Relaxed structures from a DFT study of these cases:
- Rh (Fm-3m)
- pseudomorphic Rh on monolayer MoS2

They can include metastable forms and reference structures, such as a clean host or a free molecule. Learned potentials proposed many of the starting structures, and made any amorphous part.

Whole layers (MoRhS2), relaxed in r2SCAN+rVV10:
4
Lattice="3.1724 0 0 1.5862 2.7474 0 0 0 25.1" pbc="T T F"
S 1.586 0.916 1.986
Mo 0 0 3.517
S 1.586 0.916 5.148
Rh 3.172 1.832 6.566

Whole layers (MoRhS2, net moment 1.1 μB), relaxed in r2SCAN+rVV10:
4
Lattice="3.1724 0 0 1.5862 2.7474 0 0 0 25.1" pbc="T T F"
S 1.586 0.916 2.044
Mo 0 0 3.596
S 1.586 0.916 5.154
Rh 1.586 0.916 7.324

Whole layers (MoRhS2, net moment 0.5 μB), relaxed in r2SCAN+rVV10:
4
Lattice="3.1724 0 0 1.5862 2.7474 0 0 0 25.1" pbc="T T F"
S 1.388 0.801 2.098
Mo 4.56 2.633 3.649
S 1.388 0.801 5.226
Rh 4.561 2.633 6.524

Whole layers (MoRhS2), relaxed in PBEsol:
4
Lattice="3.1408 0 0 1.5704 2.72 0 0 0 24.85" pbc="T T F"
S 1.57 0.907 1.982
Mo 0 0 3.539
S 1.57 0.907 5.118
Rh 0 0 6.425

Whole layers (MoRhS2), relaxed in rev-vdW-DF2:
4
Lattice="3.1701 0 0 1.585 2.7454 0 0 0 25.0817" pbc="T T F"
S 1.585 0.915 2.002
Mo 0 0 3.567
S 1.585 0.915 5.157
Rh 0 0 6.491

Whole layers (MoRh2S2, net moment 1.8 μB), relaxed in r2SCAN+rVV10:
5
Lattice="3.1724 0 0 1.5862 2.7474 0 0 0 25.1" pbc="T T F"
S 1.586 0.916 1.984
Mo 0 0 3.544
S 1.586 0.916 5.122
Rh 0 0 6.449
Rh 1.586 0.916 8.451

Whole layers (MoRh2S2, net moment 1.5 μB), relaxed in r2SCAN+rVV10:
5
Lattice="3.1724 0 0 1.5862 2.7474 0 0 0 25.1" pbc="T T F"
S 1.428 0.824 2.038
Mo 4.6 2.656 3.595
S 1.427 0.824 5.171
Rh 4.6 2.656 6.498
Rh 3.014 1.74 8.449

Whole layers (MoRh2S2, net moment 3.1 μB), relaxed in r2SCAN+rVV10:
5
Lattice="3.1724 0 0 1.5862 2.7474 0 0 0 25.1" pbc="T T F"
S 1.586 0.916 1.987
Mo 0 0 3.541
S 1.586 0.916 5.112
Rh 1.586 0.916 7.434
Rh 0 0 9.247

Whole layers (MoRh2S2, net moment 3.1 μB), relaxed in r2SCAN+rVV10:
5
Lattice="3.1724 0 0 1.5862 2.7474 0 0 0 25.1" pbc="T T F"
S 1.746 1.008 2.029
Mo 0.16 0.092 3.581
S 1.746 1.008 5.151
Rh 1.744 1.007 7.473
Rh 3.329 1.922 9.287

Whole layers (MoRh2S2, net moment 2.7 μB), relaxed in r2SCAN+rVV10:
5
Lattice="3.1724 0 0 1.5862 2.7474 0 0 0 25.1" pbc="T T F"
S 1.586 0.916 1.798
Mo 0 0 3.339
S 1.586 0.916 4.961
Rh 3.172 1.832 6.865
Rh 0 0 8.7

Whole layers (MoRh2S2, net moment 3 μB), relaxed in r2SCAN+rVV10:
5
Lattice="3.1724 0 0 1.5862 2.7474 0 0 0 25.1" pbc="T T F"
S 1.586 0.916 1.745
Mo 0 0 3.286
S 1.586 0.916 4.908
Rh 3.172 1.832 6.948
Rh 1.586 0.916 8.776

Whole layers (MoRh2S2, net moment 2.7 μB), relaxed in r2SCAN+rVV10:
5
Lattice="3.1724 0 0 1.5862 2.7474 0 0 0 25.1" pbc="T T F"
S 1.482 0.86 1.838
Mo 4.656 2.693 3.383
S 1.454 0.844 4.99
Rh 3.735 2.148 6.907
Rh 0.571 0.323 8.745

Whole layers (MoRh2S2, net moment 2.4 μB), relaxed in PBEsol:
5
Lattice="3.1408 0 0 1.5704 2.72 0 0 0 24.85" pbc="T T F"
S 1.57 0.907 1.946
Mo 3.141 0.001 3.503
S 1.57 0.907 5.078
Rh 1.57 0.906 7.369
Rh 3.141 1.812 9.19

Whole layers (MoRh2S2, net moment 2.6 μB), relaxed in rev-vdW-DF2:
5
Lattice="3.1701 0 0 1.585 2.7454 0 0 0 25.0817" pbc="T T F"
S 1.585 0.915 1.963
Mo 0 0 3.528
S 1.585 0.915 5.112
Rh 1.585 0.915 7.44
Rh 3.17 1.83 9.285

Whole layers (MoRh3S2, net moment 2.9 μB), relaxed in r2SCAN+rVV10:
6
Lattice="3.1724 0 0 1.5862 2.7474 0 0 0 25.1" pbc="T T F"
S 1.586 0.916 2.011
Mo 0 0 3.565
S 1.586 0.916 5.134
Rh 1.586 0.916 7.452
Rh 0 0 9.267
Rh 3.172 1.832 11.018

Whole layers (MoRh3S2, net moment 3.9 μB), relaxed in r2SCAN+rVV10:
6
Lattice="3.1724 0 0 1.5862 2.7474 0 0 0 25.1" pbc="T T F"
S 1.719 0.992 2.02
Mo 0.133 0.076 3.573
S 1.719 0.992 5.145
Rh 1.718 0.992 7.451
Rh 0.133 0.077 9.318
Rh 1.718 0.992 11.141

Whole layers (MoRh3S2, net moment 3.1 μB), relaxed in r2SCAN+rVV10:
6
Lattice="3.1724 0 0 1.5862 2.7474 0 0 0 25.1" pbc="T T F"
S 1.427 0.824 1.993
Mo 4.6 2.656 3.55
S 1.428 0.824 5.117
Rh 4.6 2.656 6.437
Rh 3.014 1.74 8.578
Rh 1.428 0.824 10.405

Whole layers (MoRh3S2, net moment 3.3 μB), relaxed in r2SCAN+rVV10:
6
Lattice="3.1724 0 0 1.5862 2.7474 0 0 0 25.1" pbc="T T F"
S 1.586 0.916 1.945
Mo 0 0 3.505
S 1.586 0.916 5.07
Rh 0 0 6.403
Rh 1.586 0.916 8.562
Rh 3.172 1.832 10.398

Whole layers (MoRh3S2, net moment 3.4 μB), relaxed in r2SCAN+rVV10:
6
Lattice="3.1724 0 0 1.5862 2.7474 0 0 0 25.1" pbc="T T F"
S 1.452 0.839 1.999
Mo 4.624 2.67 3.556
S 1.453 0.839 5.134
Rh 4.627 2.671 6.487
Rh 1.455 0.84 8.544
Rh 4.631 2.674 10.364

Whole layers (MoRh3S2, net moment 2.8 μB), relaxed in r2SCAN+rVV10:
6
Lattice="3.1724 0 0 1.5862 2.7474 0 0 0 25.1" pbc="T T F"
S 1.025 1.502 1.692
Mo 2.611 0.587 3.244
S 1.024 1.502 4.814
Rh 1.02 1.504 7.122
Rh 2.603 2.421 8.933
Rh 2.599 0.591 10.684

Whole layers (MoRh3S2, net moment 2.1 μB), relaxed in r2SCAN+rVV10:
6
Lattice="3.1724 0 0 1.5862 2.7474 0 0 0 25.1" pbc="T T F"
S 1.436 0.828 1.917
Mo 4.608 2.659 3.46
S 1.408 0.812 5.069
Rh 3.53 2.037 6.96
Rh 0.355 0.203 8.747
Rh 3.511 2.026 10.535

Whole layers (MoRh3S2, net moment 2.4 μB), relaxed in r2SCAN+rVV10:
6
Lattice="3.1724 0 0 1.5862 2.7474 0 0 0 25.1" pbc="T T F"
S 1.586 0.916 1.771
Mo 0 0 3.317
S 1.586 0.916 4.92
Rh 3.172 1.832 7.014
Rh 0 0 8.748
Rh 1.586 0.916 10.472

Whole layers (MoRh3S2, net moment 2.1 μB), relaxed in r2SCAN+rVV10:
6
Lattice="3.1724 0 0 1.5862 2.7474 0 0 0 25.1" pbc="T T F"
S 1.586 0.916 1.848
Mo 0 0 3.389
S 1.586 0.916 5.008
Rh 3.172 1.832 6.883
Rh 0 0 8.665
Rh 3.172 1.832 10.451

Whole layers (MoRh3S2, net moment 3.9 μB), relaxed in r2SCAN+rVV10:
6
Lattice="3.1724 0 0 1.5862 2.7474 0 0 0 25.1" pbc="T T F"
S 2.248 1.298 1.658
Mo 0.662 0.382 3.21
S 2.248 1.298 4.78
Rh 2.247 1.297 7.074
Rh 3.832 2.212 8.946
Rh 2.246 1.297 10.775

Whole layers (MoRh3S2, net moment 2.7 μB), relaxed in r2SCAN+rVV10:
6
Lattice="3.1724 0 0 1.5862 2.7474 0 0 0 25.1" pbc="T T F"
S 1.586 0.916 1.814
Mo 0 0 3.356
S 1.586 0.916 4.982
Rh 3.172 1.832 6.934
Rh 1.586 0.916 8.722
Rh 3.172 1.832 10.511

Whole layers (MoRh3S2, net moment 2.6 μB), relaxed in r2SCAN+rVV10:
6
Lattice="3.1724 0 0 1.5862 2.7474 0 0 0 25.1" pbc="T T F"
S 1.586 0.916 1.776
Mo 0 0 3.321
S 1.586 0.916 4.932
Rh 3.172 1.832 7.017
Rh 1.586 0.916 8.771
Rh 0 0 10.502

Whole layers (MoRh3S2, net moment 2.7 μB), relaxed in r2SCAN+rVV10:
6
Lattice="3.1724 0 0 1.5862 2.7474 0 0 0 25.1" pbc="T T F"
S 0.926 0.534 2.09
Mo 4.098 2.366 3.647
S 0.926 0.534 5.219
Rh 4.098 2.366 6.569
Rh 2.511 1.45 8.59
Rh 4.097 2.366 10.404

Whole layers (MoRh3S2, net moment 1.7 μB), relaxed in PBEsol:
6
Lattice="3.1408 0 0 1.5704 2.72 0 0 0 24.85" pbc="T T F"
S 1.414 0.816 1.964
Mo 4.554 2.629 3.526
S 1.413 0.816 5.092
Rh 4.554 2.629 6.441
Rh 2.984 1.723 8.491
Rh 4.554 2.629 10.263

Whole layers (MoRh3S2, net moment 1.7 μB), relaxed in rev-vdW-DF2:
6
Lattice="3.1701 0 0 1.585 2.7454 0 0 0 25.0817" pbc="T T F"
S 1.427 0.824 1.977
Mo 4.597 2.654 3.547
S 1.427 0.824 5.13
Rh 4.597 2.654 6.529
Rh 3.012 1.739 8.562
Rh 4.597 2.654 10.348
